Crystal record: CrMo4 (R-3m)

This crystal was built from VMo4 (R-3m; itself a constructed crystal) by replacing V by Cr.

The geometry is from r2SCAN (our DFT code, 500 eV cutoff) under symmetry constraints. Values from the hybrid HSE06 (our DFT code) and PBEsol (our DFT code) follow a separate relaxation.

Computing times, on virtual CPUs of a shared AMD EPYC server
Method | k-points | One run
r2SCAN (our DFT code) | 11×11×11 | 50 s on 1 CPU
PBEsol (our DFT code) | 11×11×11 | 32 s on 1 CPU
MGGAC (VASP) | 11×11×11 | not given
r2SCAN (our DFT code, second run) | 11×11×11 | 26 s on 1 CPU
HSE06 (our DFT code) | 9×9×9 | 40 s on 6 CPUs
HISS (our DFT code) | 9×9×9 | 36 s on 6 CPUs
RPA@r2SCAN (VASP) | n/a | not given
One run is the wall time to compute the 5-atom cell from scratch, at fixed geometry with those k-points, plus any analysis of its bands, orbitals and charges, which differs between methods. The RPA's time for a cell covers about twenty starts of its program, on the primitive cell and several k-meshes, which count as one run.

The properties listed below are for a state with no moment on Cr. HSE06 tends to make a metal's bands too wide and its moments too large, so a GGA is often nearer to measurement. The density of states is a broadened average over interpolated bands, and can be 20% or more from the value at the Fermi level itself.

Formation energy (eV/atom): r2SCAN gives 0.108, HSE06 gives 0.272, PBEsol gives 0.052
Volume per atom (Å³): r2SCAN gives 14.86, HSE06 gives 14.64, PBEsol gives 14.57
Bulk modulus (GPa): HSE06 gives 284, PBEsol gives 275
Density of states at E_F (states/eV per atom): r2SCAN gives 0.61, HSE06 gives 0.47, PBEsol gives 0.68
Shear modulus (GPa): HSE06 gives 137, PBEsol gives 121
Debye temperature from elasticity (K): HSE06 gives 505, PBEsol gives 476

It has no band gap in r2SCAN, and the states at the Fermi level are mainly Mo d and Cr d. It has none in HSE06 or HISS either.

At 0 K, r2SCAN finds no imaginary vibration at the zone centre. In r2SCAN it is unstable against its elements. The RPA's numerical error is about 5 meV per atom in a crystal with a clear gap and 15 in one without, or at times three times that, so it doesn't resolve smaller differences. Its formation energies count from magnetic elements whose own energies can be 0.1 to 0.2 eV per atom off. In RPA@r2SCAN (VASP), at the r2SCAN geometry, this crystal's formation energy from the elements is 0.029 eV/atom.

The crystal is trigonal (R-3m). Its primitive cell in POSCAR format:
CrMo4
1.0
2.1913 1.2651 4.4657
-2.1913 1.2651 4.4657
0 -2.5303 4.4657
Cr Mo
1 4
Direct
0 0 0
0.1996 0.1996 0.1996
0.8004 0.8004 0.8004
0.3987 0.3987 0.3987
0.6013 0.6013 0.6013